Relaxed structures from a DFT study of gaseous NEtMe2; name: ethyldimethylamine

They can include metastable forms and fragments. An ion may have rearranged or come apart. Learned potentials proposed many of the starting structures.

The neutral form of the molecule with SMILES CCN(C)C (4 C, 11 H and 1 N atoms, singlet), relaxed in ωB97X-D3(BJ):
16
pbc="F F F"
C 1.664 0.207 1.123
C 0.911 -0.32 -0.093
N -0.342 0.383 -0.355
C -1.325 0.183 0.696
C -0.888 0.001 -1.646
H 1.137 -0.005 2.066
H 2.656 -0.267 1.189
H 1.804 1.296 1.045
H 0.735 -1.416 0.018
H 1.545 -0.197 -0.986
H -1.594 -0.889 0.831
H -2.244 0.737 0.452
H -0.952 0.567 1.657
H -0.157 0.215 -2.441
H -1.151 -1.079 -1.7
H -1.799 0.584 -1.854

The cation of the molecule with SMILES CCN(C)C (4 C, 11 H and 1 N atoms, charge +1, doublet), relaxed in ωB97X-D3(BJ):
16
pbc="F F F"
C 1.904 -0.104 -0.031
C 0.633 -0.195 -0.89
N -0.548 0.028 -0.072
C -1.339 -1.1 0.361
C -0.9 1.359 0.36
H 1.901 -0.863 0.764
H 2.772 -0.286 -0.68
H 2.016 0.893 0.421
H 0.64 0.577 -1.677
H 0.54 -1.185 -1.356
H -2.053 -0.798 1.136
H -1.883 -1.5 -0.515
H -0.668 -1.892 0.731
H -0.247 2.102 -0.111
H -1.955 1.551 0.099
H -0.813 1.414 1.46

The neutral form of the molecule with SMILES C[CH]N(C)C (4 C, 10 H and 1 N atoms, doublet), relaxed in ωB97X-D3(BJ):
15
pbc="F F F"
C 1.912 0.384 0.575
C 0.887 -0.555 0.023
N -0.471 -0.247 0.113
C -1.37 -1.187 -0.53
C -0.869 1.138 -0.053
H 1.946 1.348 0.038
H 1.747 0.619 1.648
H 2.911 -0.068 0.491
H 1.094 -1.63 0.048
H -2.399 -1.025 -0.174
H -1.361 -1.09 -1.634
H -1.075 -2.216 -0.274
H -0.284 1.791 0.609
H -0.738 1.491 -1.097
H -1.93 1.247 0.217

The cation of the molecule with SMILES C[CH]N(C)C (4 C, 10 H and 1 N atoms, charge +1, singlet), relaxed in ωB97X-D3(BJ):
15
pbc="F F F"
C 1.86 0.893 -0.098
C 0.954 -0.267 0.053
N -0.328 -0.278 0.036
C -1.08 -1.538 0.197
C -1.186 0.906 -0.141
H 2.494 0.952 0.802
H 1.365 1.856 -0.262
H 2.544 0.685 -0.938
H 1.424 -1.248 0.197
H -1.717 -1.681 -0.687
H -1.712 -1.459 1.092
H -0.385 -2.379 0.299
H -1.88 0.956 0.709
H -1.759 0.781 -1.07
H -0.594 1.823 -0.189

The anion of the molecule with SMILES C[CH]N(C)C (4 C, 10 H and 1 N atoms, charge -1, singlet), relaxed in ωB97X-D3(BJ):
15
pbc="F F F"
C 1.914 0.32 0.637
C 0.947 -0.402 -0.297
N -0.455 -0.186 0.184
C -1.342 -1.159 -0.406
C -0.921 1.141 -0.164
H 1.93 1.419 0.492
H 1.716 0.159 1.734
H 2.947 -0.021 0.435
H 1.122 -1.49 -0.155
H -2.384 -0.993 -0.073
H -1.311 -1.125 -1.524
H -1.041 -2.177 -0.101
H -0.267 1.904 0.287
H -0.908 1.305 -1.27
H -1.947 1.306 0.22

The neutral form of the molecule with SMILES [CH2]N(C)CC (4 C, 10 H and 1 N atoms, doublet), relaxed in ωB97X-D3(BJ):
15
pbc="F F F"
C 1.509 -0.876 -0.253
N 0.663 -0.007 0.417
C 0.836 1.411 0.17
C -0.703 -0.454 0.651
C -1.596 -0.427 -0.591
H 2.522 -0.515 -0.45
H 1.36 -1.942 -0.059
H 0.495 1.718 -0.838
H 1.901 1.671 0.262
H 0.274 1.989 0.92
H -0.651 -1.479 1.052
H -1.136 0.177 1.445
H -2.599 -0.82 -0.357
H -1.719 0.596 -0.978
H -1.157 -1.044 -1.39

The cation of the molecule with SMILES [CH2]N(C)CC (4 C, 10 H and 1 N atoms, charge +1, singlet), relaxed in ωB97X-D3(BJ):
15
pbc="F F F"
C 1.503 0.289 -0.139
N 0.268 0.545 0.015
C -0.226 1.926 0.181
C -0.796 -0.498 0.044
C -0.306 -1.922 -0.122
H 2.227 1.109 -0.151
H 1.839 -0.743 -0.259
H -0.936 2.14 -0.63
H 0.614 2.629 0.146
H -0.742 1.997 1.148
H -1.314 -0.356 1.005
H -1.501 -0.215 -0.753
H -1.182 -2.585 -0.082
H 0.181 -2.086 -1.095
H 0.371 -2.229 0.69

The anion of the molecule with SMILES [CH2]N(C)CC (4 C, 10 H and 1 N atoms, charge -1, singlet), relaxed in ωB97X-D3(BJ):
15
pbc="F F F"
C -1.273 1.583 0.179
N -0.444 0.347 0.425
C -1.252 -0.824 0.177
C 0.714 0.36 -0.444
C 1.757 -0.714 -0.126
H -0.63 2.439 0.492
H -2.089 1.547 0.937
H -0.697 -1.758 0.382
H -2.133 -0.807 0.841
H -1.636 -0.846 -0.874
H 0.401 0.289 -1.517
H 1.187 1.351 -0.339
H 2.649 -0.587 -0.765
H 2.072 -0.647 0.93
H 1.374 -1.733 -0.299
